Relaxed structures: P6/mmm SrAg5(10-10) on P63/mmc BaNiO3(10-10)

1 cell of SrAg5(10-10) on 1 of BaNiO3(10-10), with [0001] along [0001]; the film is strained by +4.7% and −1.4% in the plane and −1.3% along its normal. The learned potential PET-MAD placed the film on the substrate, for up to three pairs of terminations. DFT then relaxed up to 6 Å on each side of the interface, with the rest of the substrate held and the rest of the film rigid, and the same atoms of each slab alone.

The interface (15 Ag, 10 Ba, 10 Ni, 30 O and 3 Sr atoms), relaxed in r2SCAN+rVV10:
68
Lattice="4.7635 0 0 0 5.6156 0 0 0 51.2" pbc="T T F"
O 3.574 0.001 6.841
Ba 3.57 2.812 6.849
O 1.194 1.274 7.57
O 1.194 4.341 7.571
Ni 0.009 0.002 8.252
Ni 2.378 0.001 8.253
O 3.577 1.259 8.984
O 3.576 4.358 8.983
O 1.195 0.002 9.72
Ba 1.188 2.808 9.96
Ba 3.573 0 11.557
O 3.573 2.808 11.736
O 1.191 1.559 12.457
O 1.191 4.057 12.457
Ni 0 2.808 13.178
Ni 2.382 2.808 13.178
O 3.573 1.559 13.899
O 3.573 4.057 13.899
O 1.191 2.808 14.62
Ba 1.191 0 14.799
Ba 3.573 2.808 16.42
O 3.573 0 16.599
O 1.191 1.249 17.32
O 1.191 4.367 17.32
Ni 0 0 18.041
Ni 2.382 0 18.041
O 3.573 1.249 18.762
O 3.573 4.367 18.762
O 1.191 0 19.483
Ba 1.191 2.808 19.662
Ba 3.573 0 21.283
O 3.573 2.808 21.462
O 1.191 1.559 22.183
O 1.191 4.057 22.183
Ni 0 2.808 22.904
Ni 2.382 2.808 22.904
O 3.573 1.559 23.625
O 3.573 4.057 23.625
O 1.191 2.808 24.346
Ba 1.199 5.615 24.53
Ba 3.595 2.805 26.096
O 3.595 5.612 26.303
O 1.198 1.242 27.065
O 1.197 4.367 27.065
Ni 0.012 5.612 27.793
Ni 2.391 5.612 27.779
O 3.581 1.27 28.526
O 3.58 4.336 28.526
Ba 1.242 2.804 29.152
O 1.196 5.612 29.415
Sr 3.469 5.609 30.608
Ag 3.995 2.8 31.864
Ag 1.625 2.788 33.242
Ag 4.021 1.395 34.183
Ag 4.022 4.184 34.19
Ag 1.637 5.599 34.732
Sr 1.629 2.792 36.518
Ag 4.01 5.6 36.518
Ag 1.629 5.6 38.14
Ag 4.01 1.389 38.952
Ag 4.01 4.196 38.952
Ag 1.629 2.792 39.763
Sr 1.625 5.601 41.337
Ag 4.01 2.794 41.364
Ag 1.627 2.796 43.129
Ag 4.008 1.356 43.732
Ag 4.007 4.234 43.731
Ag 1.624 5.601 44.386

The strained slab of P6/mmm SrAg5(10-10) alone (15 Ag and 3 Sr atoms), relaxed in r2SCAN+rVV10:
18
Lattice="4.7635 0 0 0 5.6156 0 0 0 25.92" pbc="T T F"
Ag 3.989 2.786 6.622
Sr 1.613 5.592 6.65
Ag 1.608 2.787 8.232
Ag 3.992 1.372 9.006
Ag 3.991 4.195 9.004
Ag 1.61 5.593 9.829
Sr 1.612 2.784 11.43
Ag 3.993 5.592 11.43
Ag 1.612 5.592 13.053
Ag 3.993 1.38 13.864
Ag 3.993 4.188 13.864
Ag 1.612 2.784 14.675
Sr 1.607 5.592 16.249
Ag 3.993 2.786 16.276
Ag 1.61 2.787 18.041
Ag 3.99 1.347 18.644
Ag 3.99 4.225 18.643
Ag 1.607 5.593 19.298

The interface (15 Ag, 10 Ba, 10 Ni, 30 O and 3 Sr atoms), relaxed in r2SCAN+rVV10:
68
Lattice="4.7635 0 0 0 5.6156 0 0 0 50.4" pbc="T T F"
O 3.574 0.001 6.7
Ba 3.57 2.812 6.709
O 1.194 1.274 7.43
O 1.194 4.341 7.431
Ni 0.009 0.002 8.111
Ni 2.378 0.001 8.113
O 3.577 1.259 8.843
O 3.576 4.358 8.843
O 1.195 0.002 9.58
Ba 1.188 2.808 9.82
Ba 3.573 0 11.416
O 3.573 2.808 11.595
O 1.191 1.559 12.316
O 1.191 4.057 12.316
Ni 0 2.808 13.037
Ni 2.382 2.808 13.037
O 3.573 1.559 13.758
O 3.573 4.057 13.758
O 1.191 2.808 14.479
Ba 1.191 0 14.658
Ba 3.573 2.808 16.279
O 3.573 0 16.459
O 1.191 1.249 17.18
O 1.191 4.367 17.18
Ni 0 0 17.901
Ni 2.382 0 17.901
O 3.573 1.249 18.622
O 3.573 4.367 18.622
O 1.191 0 19.343
Ba 1.191 2.808 19.522
Ba 3.573 0 21.143
O 3.573 2.808 21.322
O 1.191 1.559 22.043
O 1.191 4.057 22.043
Ni 0 2.808 22.764
Ni 2.382 2.808 22.764
O 3.573 1.559 23.485
O 3.573 4.057 23.485
O 1.191 2.808 24.206
Ba 1.191 5.612 24.4
Ba 3.571 2.807 25.966
O 3.577 5.596 26.195
O 1.195 1.235 26.907
O 1.195 4.371 26.935
Ni 2.393 0.009 27.663
Ni 4.761 0.009 27.663
O 3.577 1.275 28.342
O 3.576 4.38 28.421
Ba 1.19 2.79 29.01
O 1.196 0.016 29.11
Ag 3.557 4.909 30.805
Ag 1.173 0.611 31.636
Ag 1.171 3.578 32.058
Ag 3.554 2.028 32.284
Ag 1.171 1.844 34.121
Sr 3.555 4.793 34.063
Ag 3.551 1.904 35.705
Ag 1.169 0.5 36.516
Ag 1.169 3.308 36.516
Ag 3.551 4.712 37.327
Sr 3.551 1.904 38.95
Ag 1.169 4.712 38.95
Ag 3.546 4.713 40.55
Ag 1.165 0.496 41.37
Ag 1.163 3.317 41.376
Ag 3.544 1.911 42.148
Sr 3.551 4.715 43.731
Ag 1.167 1.904 43.754

The strained slab of P6/mmm SrAg5(10-10) alone (15 Ag and 3 Sr atoms), relaxed in r2SCAN+rVV10:
18
Lattice="4.7635 0 0 0 5.6156 0 0 0 25.92" pbc="T T F"
Ag 3.54 4.682 6.623
Ag 1.16 0.436 7.276
Ag 1.159 3.314 7.276
Ag 3.541 1.876 7.866
Ag 1.165 1.875 9.645
Sr 3.555 4.678 9.67
Ag 3.548 1.873 11.247
Ag 1.166 0.469 12.059
Ag 1.166 3.276 12.059
Ag 3.548 4.68 12.87
Sr 3.548 1.873 14.492
Ag 1.166 4.68 14.492
Ag 3.543 4.681 16.093
Ag 1.163 0.464 16.913
Ag 1.16 3.286 16.918
Ag 3.541 1.88 17.691
Ag 1.164 1.872 19.297
Sr 3.549 4.684 19.274
